Relaxed structures from a DFT study of the reaction Zn* + MoF6(g) → [1 Mo in Zn's place, with 4 F adsorbed]* + ZnF2(g) at a top Zn atom (originally bonded to 3 O) on bare wurtzite ZnO(10-10)

They can include metastable forms and reference structures, such as a clean host or a free molecule. Learned potentials proposed many of the starting structures, and made any amorphous part.

A slab (F4MoO64Zn63), relaxed in r2SCAN+rVV10 with the first 64 atoms held:
132
Lattice="12.232 0 0 -5.4269 10.9622 0 0 0 30" pbc="T T F"
O 2.527 0.332 6
O 8.643 0.332 6
O 4.228 3.072 6
O 10.344 3.072 6
O -0.187 5.813 6
O 5.929 5.813 6
O 1.514 8.554 6
O 7.63 8.554 6
Zn 0.992 1.289 6.344
Zn 7.108 1.289 6.344
Zn 2.693 4.03 6.344
Zn 8.809 4.03 6.344
Zn -1.722 6.77 6.344
Zn 4.394 6.77 6.344
Zn -0.02 9.511 6.344
Zn 6.096 9.511 6.344
Zn 3.892 1.382 6.815
Zn 10.008 1.382 6.815
Zn -0.522 4.123 6.815
Zn 5.593 4.123 6.815
Zn 1.179 6.863 6.815
Zn 7.295 6.863 6.815
Zn -3.236 9.604 6.815
Zn 2.88 9.604 6.815
O 5.562 0.35 6.964
O 11.678 0.35 6.964
O 1.147 3.091 6.964
O 7.263 3.091 6.964
O 2.848 5.832 6.964
O 8.964 5.832 6.964
O -1.566 8.572 6.964
O 4.55 8.572 6.964
O 3.349 1.715 8.765
O 9.465 1.715 8.765
O -1.066 4.455 8.765
O 5.05 4.455 8.765
O 0.635 7.196 8.765
O 6.751 7.196 8.765
O -3.779 9.936 8.765
O 2.336 9.936 8.765
Zn 6.102 0.01 8.878
Zn 12.218 0.01 8.878
Zn 1.687 2.75 8.878
Zn 7.803 2.75 8.878
Zn 3.389 5.491 8.878
Zn 9.505 5.491 8.878
Zn -1.026 8.231 8.878
Zn 5.09 8.231 8.878
Zn 3.021 0.02 9.675
Zn 9.136 0.02 9.675
Zn 4.722 2.76 9.675
Zn 10.838 2.76 9.675
Zn 0.307 5.501 9.675
Zn 6.423 5.501 9.675
Zn 2.008 8.242 9.675
Zn 8.124 8.242 9.675
O 0.285 1.722 9.758
O 6.401 1.722 9.758
O 1.986 4.463 9.758
O 8.102 4.463 9.758
O -2.428 7.203 9.758
O 3.688 7.203 9.758
O -0.727 9.944 9.758
O 5.389 9.944 9.758
O 5.874 5.831 11.545
O 8.593 0.344 11.567
O 2.51 0.359 11.569
Zn 0.82 1.392 11.639
O 4.245 3.128 11.592
O 10.33 3.073 11.564
Zn 8.63 4.059 11.607
Zn 2.55 4.152 11.639
O -0.191 5.822 11.554
Zn -1.833 6.869 11.601
O 1.467 8.535 11.573
O 7.582 8.603 11.554
Zn -0.188 9.601 11.646
Zn 5.889 9.624 11.646
Zn 6.904 1.39 11.654
Zn 4.2 6.877 11.65
Zn 7.328 6.847 12.309
Zn -0.468 4.108 12.446
O 8.957 5.826 12.394
Zn -3.203 9.575 12.358
Zn 3.887 1.423 12.459
Zn 10 1.371 12.456
O 1.187 3.077 12.525
Zn 1.167 6.829 12.539
Zn 2.85 9.59 12.453
O 5.526 0.336 12.565
O 11.683 0.345 12.555
O 7.246 3.083 12.56
Zn 5.615 4.185 12.557
O 2.857 5.829 12.586
O -1.585 8.552 12.561
O 4.532 8.575 12.558
F 6.627 7.112 14.146
Zn 9.475 5.385 14.208
O -1.059 4.45 14.292
F -3.709 10.118 14.27
O 9.459 1.696 14.367
O 3.335 1.83 14.379
O 0.535 7.208 14.389
O 2.299 9.909 14.371
Zn 12.131 0.074 14.511
Zn 7.781 2.742 14.513
Zn 1.63 2.87 14.504
O 5.132 4.58 14.5
Zn -1.144 8.221 14.504
Zn 5.019 8.266 14.514
Zn 0.635 10.939 14.509
Zn 3.35 5.498 14.558
Zn -1.253 2.694 15
Zn 4.912 2.754 15.001
Zn 2.095 8.092 15.008
Zn 3.83 10.864 14.989
Zn 3.276 0.092 15.074
O 8.191 4.446 15.227
O -2.619 7.12 15.166
O 0.313 1.733 15.295
O 6.389 1.686 15.289
O 1.902 4.549 15.318
O 3.688 7.214 15.33
O -0.778 9.895 15.322
O 5.405 9.934 15.289
Zn 0.271 5.484 15.378
Zn 6.609 5.486 15.419
F -0.997 6.013 16.761
O 7.412 6.651 16.776
Mo -3.057 6.687 16.937
O -2.733 8.068 17.824
F 9.294 5.222 18.081

A slab (F4MoO64Zn63), relaxed in r2SCAN+rVV10 with the first 64 atoms held:
132
Lattice="12.232 0 0 -5.4269 10.9622 0 0 0 30" pbc="T T F"
O 2.527 0.332 6
O 8.643 0.332 6
O 4.228 3.072 6
O 10.344 3.072 6
O -0.187 5.813 6
O 5.929 5.813 6
O 1.514 8.554 6
O 7.63 8.554 6
Zn 0.992 1.289 6.344
Zn 7.108 1.289 6.344
Zn 2.693 4.03 6.344
Zn 8.809 4.03 6.344
Zn -1.722 6.77 6.344
Zn 4.394 6.77 6.344
Zn -0.02 9.511 6.344
Zn 6.096 9.511 6.344
Zn 3.892 1.382 6.815
Zn 10.008 1.382 6.815
Zn -0.522 4.123 6.815
Zn 5.593 4.123 6.815
Zn 1.179 6.863 6.815
Zn 7.295 6.863 6.815
Zn -3.236 9.604 6.815
Zn 2.88 9.604 6.815
O 5.562 0.35 6.964
O 11.678 0.35 6.964
O 1.147 3.091 6.964
O 7.263 3.091 6.964
O 2.848 5.832 6.964
O 8.964 5.832 6.964
O -1.566 8.572 6.964
O 4.55 8.572 6.964
O 3.349 1.715 8.765
O 9.465 1.715 8.765
O -1.066 4.455 8.765
O 5.05 4.455 8.765
O 0.635 7.196 8.765
O 6.751 7.196 8.765
O -3.779 9.936 8.765
O 2.336 9.936 8.765
Zn 6.102 0.01 8.878
Zn 12.218 0.01 8.878
Zn 1.687 2.75 8.878
Zn 7.803 2.75 8.878
Zn 3.389 5.491 8.878
Zn 9.505 5.491 8.878
Zn -1.026 8.231 8.878
Zn 5.09 8.231 8.878
Zn 3.021 0.02 9.675
Zn 9.136 0.02 9.675
Zn 4.722 2.76 9.675
Zn 10.838 2.76 9.675
Zn 0.307 5.501 9.675
Zn 6.423 5.501 9.675
Zn 2.008 8.242 9.675
Zn 8.124 8.242 9.675
O 0.285 1.722 9.758
O 6.401 1.722 9.758
O 1.986 4.463 9.758
O 8.102 4.463 9.758
O -2.428 7.203 9.758
O 3.688 7.203 9.758
O -0.727 9.944 9.758
O 5.389 9.944 9.758
O 7.569 8.588 11.548
O 2.503 0.378 11.555
O 8.585 0.364 11.56
Zn 0.816 1.401 11.648
O 4.227 3.069 11.631
O 10.341 3.096 11.569
Zn 2.546 4.114 11.644
Zn 8.631 4.07 11.613
O -0.183 5.807 11.561
O 5.874 5.808 11.555
Zn -1.839 6.836 11.595
Zn 4.209 6.868 11.648
O 1.489 8.54 11.569
Zn -0.142 9.642 11.614
Zn 5.891 9.63 11.646
Zn 6.892 1.416 11.654
Zn 7.332 6.833 12.301
Zn -3.196 9.578 12.302
Zn 9.988 1.393 12.448
O 8.96 5.818 12.43
O -1.563 8.572 12.43
Zn 2.858 9.613 12.447
O 11.659 0.359 12.547
Zn -0.465 4.111 12.489
Zn 1.211 6.812 12.49
O 4.527 8.574 12.547
O 5.531 0.356 12.562
Zn 3.842 1.375 12.581
O 1.186 3.067 12.584
O 7.238 3.105 12.562
Zn 5.574 4.166 12.58
O 2.88 5.797 12.584
F 6.579 7.094 14.139
F -3.763 10.138 14.14
O -1.099 4.49 14.335
Zn 9.437 5.434 14.295
O 0.59 7.212 14.335
Zn -1.008 8.314 14.296
O 9.449 1.739 14.36
O 2.309 9.942 14.36
Zn 6.06 0.036 14.503
Zn 12.12 0.078 14.498
O 3.295 1.646 14.542
Zn 7.759 2.773 14.503
O 5.09 4.536 14.542
Zn 4.983 8.286 14.498
Zn 1.662 2.821 14.576
Zn 3.313 5.479 14.576
O -2.641 7.333 14.871
Zn -1.249 2.711 14.993
Zn 4.839 2.69 15.044
Zn 2.119 8.136 14.993
Zn 3.831 10.908 14.981
O 0.283 1.725 15.332
O 6.397 1.723 15.315
O 8.151 4.467 15.266
O 1.833 4.556 15.337
O 3.683 7.201 15.332
O -0.711 9.896 15.266
O 5.387 9.943 15.286
Zn 6.608 5.506 15.382
Zn 0.224 5.554 15.352
Zn -2.327 10.817 15.382
F -1.187 6.43 16.606
O 7.602 6.902 16.661
Mo -3.03 7.573 16.657
O -3.137 9.305 16.661
F -2.561 7.279 18.434

A slab (F4MoO64Zn63), relaxed in r2SCAN+rVV10 with the first 64 atoms held:
132
Lattice="12.232 0 0 -5.4269 10.9622 0 0 0 30" pbc="T T F"
O 2.527 0.332 6
O 8.643 0.332 6
O 4.228 3.072 6
O 10.344 3.072 6
O -0.187 5.813 6
O 5.929 5.813 6
O 1.514 8.554 6
O 7.63 8.554 6
Zn 0.992 1.289 6.344
Zn 7.108 1.289 6.344
Zn 2.693 4.03 6.344
Zn 8.809 4.03 6.344
Zn -1.722 6.77 6.344
Zn 4.394 6.77 6.344
Zn -0.02 9.511 6.344
Zn 6.096 9.511 6.344
Zn 3.892 1.382 6.815
Zn 10.008 1.382 6.815
Zn -0.522 4.123 6.815
Zn 5.593 4.123 6.815
Zn 1.179 6.863 6.815
Zn 7.295 6.863 6.815
Zn -3.236 9.604 6.815
Zn 2.88 9.604 6.815
O 5.562 0.35 6.964
O 11.678 0.35 6.964
O 1.147 3.091 6.964
O 7.263 3.091 6.964
O 2.848 5.832 6.964
O 8.964 5.832 6.964
O -1.566 8.572 6.964
O 4.55 8.572 6.964
O 3.349 1.715 8.765
O 9.465 1.715 8.765
O -1.066 4.455 8.765
O 5.05 4.455 8.765
O 0.635 7.196 8.765
O 6.751 7.196 8.765
O -3.779 9.936 8.765
O 2.336 9.936 8.765
Zn 6.102 0.01 8.878
Zn 12.218 0.01 8.878
Zn 1.687 2.75 8.878
Zn 7.803 2.75 8.878
Zn 3.389 5.491 8.878
Zn 9.505 5.491 8.878
Zn -1.026 8.231 8.878
Zn 5.09 8.231 8.878
Zn 3.021 0.02 9.675
Zn 9.136 0.02 9.675
Zn 4.722 2.76 9.675
Zn 10.838 2.76 9.675
Zn 0.307 5.501 9.675
Zn 6.423 5.501 9.675
Zn 2.008 8.242 9.675
Zn 8.124 8.242 9.675
O 0.285 1.722 9.758
O 6.401 1.722 9.758
O 1.986 4.463 9.758
O 8.102 4.463 9.758
O -2.428 7.203 9.758
O 3.688 7.203 9.758
O -0.727 9.944 9.758
O 5.389 9.944 9.758
O 2.503 0.378 11.547
O 5.874 5.808 11.547
O 7.57 8.587 11.543
O 8.584 0.365 11.557
Zn 0.812 1.392 11.647
O 4.222 3.072 11.631
O 10.329 3.097 11.567
Zn 2.542 4.116 11.644
Zn 8.629 4.092 11.626
O -0.184 5.808 11.566
Zn -1.844 6.839 11.601
Zn 4.216 6.876 11.647
O 1.482 8.551 11.567
Zn -0.163 9.634 11.626
Zn 5.892 9.63 11.649
Zn 6.895 1.414 11.653
Zn 7.345 6.828 12.293
Zn -3.185 9.57 12.294
O 11.648 0.364 12.545
Zn 9.979 1.393 12.451
Zn -0.493 4.106 12.47
O 8.976 5.823 12.472
Zn 1.204 6.839 12.47
O -1.56 8.556 12.472
O 4.518 8.583 12.546
Zn 2.854 9.621 12.451
O 5.536 0.351 12.555
Zn 3.853 1.365 12.566
O 1.168 3.074 12.577
O 7.245 3.103 12.555
Zn 5.588 4.161 12.566
O 2.867 5.81 12.577
F 6.523 7.086 14.08
F -3.781 10.192 14.08
O 9.436 1.756 14.358
O -1.094 4.529 14.357
Zn 9.441 5.524 14.381
O 0.558 7.19 14.357
Zn -1.086 8.27 14.381
O 2.288 9.946 14.358
Zn 6.029 0.033 14.508
Zn 12.103 0.079 14.506
O 3.329 1.608 14.527
Zn 1.695 2.731 14.535
Zn 7.748 2.803 14.508
O 5.138 4.522 14.527
Zn 3.408 5.49 14.535
Zn 4.975 8.301 14.506
Zn -1.274 2.731 14.997
Zn 4.841 2.688 15.046
O -2.733 7.39 14.993
Zn 2.09 8.15 14.997
Zn 3.799 10.928 14.985
Zn 0.464 5.405 15.059
O 0.26 1.744 15.313
O 6.403 1.719 15.306
O 2.015 4.443 15.317
O 8.153 4.486 15.274
O 3.656 7.213 15.314
O -0.727 9.885 15.274
O 5.356 9.963 15.289
Zn 6.608 5.536 15.4
Zn -2.355 10.804 15.4
O 7.343 7.013 16.591
O -3.352 9.49 16.591
Mo -3.309 7.748 16.752
F -1.687 6.74 17.081
F -3.268 7.722 18.619

A slab (F4MoO64Zn63), relaxed in r2SCAN+rVV10 with the first 64 atoms held:
132
Lattice="12.232 0 0 -5.4269 10.9622 0 0 0 30" pbc="T T F"
O 2.527 0.332 6
O 8.643 0.332 6
O 4.228 3.072 6
O 10.344 3.072 6
O -0.187 5.813 6
O 5.929 5.813 6
O 1.514 8.554 6
O 7.63 8.554 6
Zn 0.992 1.289 6.344
Zn 7.108 1.289 6.344
Zn 2.693 4.03 6.344
Zn 8.809 4.03 6.344
Zn -1.722 6.77 6.344
Zn 4.394 6.77 6.344
Zn -0.02 9.511 6.344
Zn 6.096 9.511 6.344
Zn 3.892 1.382 6.815
Zn 10.008 1.382 6.815
Zn -0.522 4.123 6.815
Zn 5.593 4.123 6.815
Zn 1.179 6.863 6.815
Zn 7.295 6.863 6.815
Zn -3.236 9.604 6.815
Zn 2.88 9.604 6.815
O 5.562 0.35 6.964
O 11.678 0.35 6.964
O 1.147 3.091 6.964
O 7.263 3.091 6.964
O 2.848 5.832 6.964
O 8.964 5.832 6.964
O -1.566 8.572 6.964
O 4.55 8.572 6.964
O 3.349 1.715 8.765
O 9.465 1.715 8.765
O -1.066 4.455 8.765
O 5.05 4.455 8.765
O 0.635 7.196 8.765
O 6.751 7.196 8.765
O -3.779 9.936 8.765
O 2.336 9.936 8.765
Zn 6.102 0.01 8.878
Zn 12.218 0.01 8.878
Zn 1.687 2.75 8.878
Zn 7.803 2.75 8.878
Zn 3.389 5.491 8.878
Zn 9.505 5.491 8.878
Zn -1.026 8.231 8.878
Zn 5.09 8.231 8.878
Zn 3.021 0.02 9.675
Zn 9.136 0.02 9.675
Zn 4.722 2.76 9.675
Zn 10.838 2.76 9.675
Zn 0.307 5.501 9.675
Zn 6.423 5.501 9.675
Zn 2.008 8.242 9.675
Zn 8.124 8.242 9.675
O 0.285 1.722 9.758
O 6.401 1.722 9.758
O 1.986 4.463 9.758
O 8.102 4.463 9.758
O -2.428 7.203 9.758
O 3.688 7.203 9.758
O -0.727 9.944 9.758
O 5.389 9.944 9.758
O 7.612 8.587 11.528
O 2.518 0.343 11.599
O 8.603 0.349 11.57
Zn 0.845 1.383 11.641
Zn 6.912 1.382 11.631
O 4.212 3.102 11.587
O 10.343 3.088 11.561
Zn 8.667 4.122 11.6
O -0.212 5.81 11.569
O 5.911 5.858 11.57
Zn 4.209 6.847 11.631
Zn -1.883 6.861 11.618
O 1.453 8.54 11.552
Zn -0.223 9.591 11.62
Zn 5.936 9.607 11.624
Zn 2.533 4.133 11.655
Zn 10.036 1.355 12.441
O 7.247 3.111 12.444
Zn 7.312 6.885 12.434
Zn 2.849 9.593 12.432
O 5.511 0.341 12.487
Zn 3.869 1.424 12.542
Zn -0.479 4.09 12.457
Zn 5.588 4.17 12.529
O 8.952 5.829 12.525
Zn 1.188 6.839 12.461
O -1.595 8.551 12.54
O 4.522 8.575 12.492
Zn -3.277 9.598 12.526
O 11.698 0.329 12.552
O 1.186 3.06 12.602
O 2.86 5.821 12.603
O 6.845 7.68 14.211
O 9.472 1.876 14.275
Zn 7.76 2.936 14.321
O 2.155 9.826 14.29
O 5.233 4.44 14.43
O -1.068 4.508 14.364
Zn 9.426 5.416 14.396
O 0.544 7.158 14.379
Zn -1.091 8.244 14.434
Zn 4.965 8.283 14.393
O -3.846 9.862 14.4
Zn 0.437 10.881 14.386
Zn 12.187 0 14.488
O 3.509 1.666 14.537
Zn 1.796 2.687 14.562
Zn 3.548 5.418 14.553
F 4.843 10.264 14.801
Zn 8.499 0.393 14.939
Zn 0.555 5.331 14.949
Zn -1.196 2.679 14.977
Zn 2.13 8.058 14.982
O 6.705 1.502 15.139
O -2.751 7.309 15.059
Zn -2.389 10.829 15.179
O 0.323 1.682 15.299
Zn 5.053 2.624 15.339
O 2.095 4.421 15.306
O 3.736 7.2 15.302
O 8.183 4.428 15.368
O -0.802 9.859 15.359
Mo 7.927 8.044 15.679
Zn 6.485 5.021 15.94
F 6.586 9.345 16.235
O 7.253 6.769 16.648
F 5.472 3.689 16.933
F -3.265 9.118 16.868

A slab (F4MoO64Zn63), relaxed in r2SCAN+rVV10 with the first 64 atoms held:
132
Lattice="12.232 0 0 -5.4269 10.9622 0 0 0 30" pbc="T T F"
O 2.527 0.332 6
O 8.643 0.332 6
O 4.228 3.072 6
O 10.344 3.072 6
O -0.187 5.813 6
O 5.929 5.813 6
O 1.514 8.554 6
O 7.63 8.554 6
Zn 0.992 1.289 6.344
Zn 7.108 1.289 6.344
Zn 2.693 4.03 6.344
Zn 8.809 4.03 6.344
Zn -1.722 6.77 6.344
Zn 4.394 6.77 6.344
Zn -0.02 9.511 6.344
Zn 6.096 9.511 6.344
Zn 3.892 1.382 6.815
Zn 10.008 1.382 6.815
Zn -0.522 4.123 6.815
Zn 5.593 4.123 6.815
Zn 1.179 6.863 6.815
Zn 7.295 6.863 6.815
Zn -3.236 9.604 6.815
Zn 2.88 9.604 6.815
O 5.562 0.35 6.964
O 11.678 0.35 6.964
O 1.147 3.091 6.964
O 7.263 3.091 6.964
O 2.848 5.832 6.964
O 8.964 5.832 6.964
O -1.566 8.572 6.964
O 4.55 8.572 6.964
O 3.349 1.715 8.765
O 9.465 1.715 8.765
O -1.066 4.455 8.765
O 5.05 4.455 8.765
O 0.635 7.196 8.765
O 6.751 7.196 8.765
O -3.779 9.936 8.765
O 2.336 9.936 8.765
Zn 6.102 0.01 8.878
Zn 12.218 0.01 8.878
Zn 1.687 2.75 8.878
Zn 7.803 2.75 8.878
Zn 3.389 5.491 8.878
Zn 9.505 5.491 8.878
Zn -1.026 8.231 8.878
Zn 5.09 8.231 8.878
Zn 3.021 0.02 9.675
Zn 9.136 0.02 9.675
Zn 4.722 2.76 9.675
Zn 10.838 2.76 9.675
Zn 0.307 5.501 9.675
Zn 6.423 5.501 9.675
Zn 2.008 8.242 9.675
Zn 8.124 8.242 9.675
O 0.285 1.722 9.758
O 6.401 1.722 9.758
O 1.986 4.463 9.758
O 8.102 4.463 9.758
O -2.428 7.203 9.758
O 3.688 7.203 9.758
O -0.727 9.944 9.758
O 5.389 9.944 9.758
O 7.611 8.587 11.529
O 2.518 0.342 11.6
O 8.602 0.347 11.57
Zn 0.845 1.385 11.64
Zn 6.911 1.381 11.631
O 4.212 3.103 11.587
O 10.343 3.087 11.561
Zn 8.668 4.121 11.599
O -0.212 5.811 11.57
O 5.91 5.858 11.569
Zn 4.208 6.849 11.633
Zn -1.882 6.862 11.619
O 1.454 8.54 11.554
Zn -0.222 9.591 11.618
Zn 5.936 9.607 11.624
Zn 2.533 4.135 11.655
Zn 10.034 1.354 12.44
O 7.247 3.11 12.442
Zn 7.313 6.883 12.432
Zn 2.849 9.592 12.434
O 5.511 0.34 12.489
O 11.698 0.332 12.549
Zn 3.869 1.424 12.542
Zn -0.481 4.092 12.458
Zn 5.588 4.17 12.527
O 8.952 5.828 12.524
Zn 1.187 6.839 12.464
O -1.596 8.551 12.542
O 4.524 8.575 12.497
Zn -3.279 9.596 12.528
O 1.185 3.063 12.602
O 2.861 5.823 12.606
O 6.848 7.672 14.21
O 9.47 1.874 14.273
Zn 7.759 2.931 14.318
O 2.157 9.822 14.293
O 5.233 4.437 14.428
O -1.069 4.508 14.366
Zn 9.424 5.414 14.396
O 0.544 7.159 14.381
Zn -1.092 8.242 14.435
Zn 4.972 8.291 14.4
O -3.85 9.862 14.402
Zn 0.438 10.875 14.386
Zn 12.19 0.006 14.482
O 3.507 1.667 14.536
Zn 1.796 2.691 14.561
Zn 3.551 5.42 14.553
F 4.846 10.272 14.8
Zn 8.497 0.391 14.942
Zn -1.2 2.679 14.978
Zn 0.553 5.331 14.953
Zn 2.137 8.049 14.983
O 6.705 1.498 15.141
O -2.75 7.306 15.062
Zn -2.393 10.829 15.176
O 0.323 1.686 15.299
Zn 5.052 2.619 15.34
O 2.096 4.424 15.305
O 3.745 7.2 15.306
O 8.184 4.423 15.366
O -0.806 9.859 15.359
Mo 7.924 8.035 15.682
Zn 6.483 5.012 15.939
F 6.571 9.325 16.232
O 7.253 6.756 16.648
F 5.465 3.686 16.933
F -3.278 9.112 16.872

A slab (F4MoO64Zn63), relaxed in r2SCAN+rVV10 with the first 64 atoms held:
132
Lattice="12.232 0 0 -5.4269 10.9622 0 0 0 30" pbc="T T F"
O 2.527 0.332 6
O 8.643 0.332 6
O 4.228 3.072 6
O 10.344 3.072 6
O -0.187 5.813 6
O 5.929 5.813 6
O 1.514 8.554 6
O 7.63 8.554 6
Zn 0.992 1.289 6.344
Zn 7.108 1.289 6.344
Zn 2.693 4.03 6.344
Zn 8.809 4.03 6.344
Zn -1.722 6.77 6.344
Zn 4.394 6.77 6.344
Zn -0.02 9.511 6.344
Zn 6.096 9.511 6.344
Zn 3.892 1.382 6.815
Zn 10.008 1.382 6.815
Zn -0.522 4.123 6.815
Zn 5.593 4.123 6.815
Zn 1.179 6.863 6.815
Zn 7.295 6.863 6.815
Zn -3.236 9.604 6.815
Zn 2.88 9.604 6.815
O 5.562 0.35 6.964
O 11.678 0.35 6.964
O 1.147 3.091 6.964
O 7.263 3.091 6.964
O 2.848 5.832 6.964
O 8.964 5.832 6.964
O -1.566 8.572 6.964
O 4.55 8.572 6.964
O 3.349 1.715 8.765
O 9.465 1.715 8.765
O -1.066 4.455 8.765
O 5.05 4.455 8.765
O 0.635 7.196 8.765
O 6.751 7.196 8.765
O -3.779 9.936 8.765
O 2.336 9.936 8.765
Zn 6.102 0.01 8.878
Zn 12.218 0.01 8.878
Zn 1.687 2.75 8.878
Zn 7.803 2.75 8.878
Zn 3.389 5.491 8.878
Zn 9.505 5.491 8.878
Zn -1.026 8.231 8.878
Zn 5.09 8.231 8.878
Zn 3.021 0.02 9.675
Zn 9.136 0.02 9.675
Zn 4.722 2.76 9.675
Zn 10.838 2.76 9.675
Zn 0.307 5.501 9.675
Zn 6.423 5.501 9.675
Zn 2.008 8.242 9.675
Zn 8.124 8.242 9.675
O 0.285 1.722 9.758
O 6.401 1.722 9.758
O 1.986 4.463 9.758
O 8.102 4.463 9.758
O -2.428 7.203 9.758
O 3.688 7.203 9.758
O -0.727 9.944 9.758
O 5.389 9.944 9.758
O 8.566 0.417 11.521
O 5.901 5.825 11.545
O 1.439 8.551 11.518
O 2.457 0.299 11.582
Zn 0.799 1.379 11.632
Zn 6.872 1.422 11.648
O 4.214 3.119 11.589
O 10.321 3.052 11.583
Zn 8.668 4.115 11.629
Zn 2.518 4.156 11.65
O -0.136 5.827 11.589
Zn -1.807 6.85 11.624
Zn 4.229 6.871 11.627
O 7.61 8.577 11.551
Zn -0.228 9.581 11.636
Zn 5.946 9.614 11.612
Zn 7.421 6.792 12.263
Zn -0.483 4.1 12.447
Zn 2.81 9.651 12.357
O 5.451 0.37 12.478
O 11.595 0.361 12.532
Zn 3.791 1.424 12.458
Zn 9.902 1.377 12.541
O 7.234 3.13 12.533
O 4.499 8.633 12.458
Zn -3.22 9.535 12.523
O 1.182 3.048 12.56
Zn 5.558 4.191 12.556
O 2.906 5.822 12.585
O 9.043 5.812 12.556
Zn 1.25 6.894 12.554
O -1.553 8.512 12.632
F 6.489 7.174 13.976
O 2.241 9.98 14.152
O -1.087 4.414 14.295
Zn 4.771 8.326 14.332
O -3.875 9.964 14.338
Zn 0.488 10.862 14.342
Zn -0.056 0.179 14.369
O 3.371 1.756 14.429
Zn 7.806 2.923 14.424
O 0.792 7.333 14.41
O 9.409 1.672 14.496
Zn 1.673 2.833 14.544
O 5.083 4.486 14.519
Zn -2.707 5.515 14.518
Zn -0.958 8.205 14.547
Zn 3.324 5.537 14.579
F -3.32 7.592 14.828
Zn 4.995 2.622 14.999
Zn -1.272 2.678 15.024
Zn 0.334 5.553 15.146
Zn -2.376 10.921 15.061
O 6.568 1.589 15.207
O 0.296 1.735 15.345
O 1.891 4.538 15.321
O 8.069 4.582 15.271
Zn 2.181 8.405 15.347
O 5.974 9.528 15.322
O -0.841 9.925 15.329
Zn 8.324 0.359 15.428
Zn 6.469 5.565 15.387
O 3.693 7.237 15.358
F -1.324 6.552 15.756
Mo 7.523 8.625 15.788
O 6.878 7.137 16.487
F 2.64 9.917 16.688
O -3.981 9.454 17.055
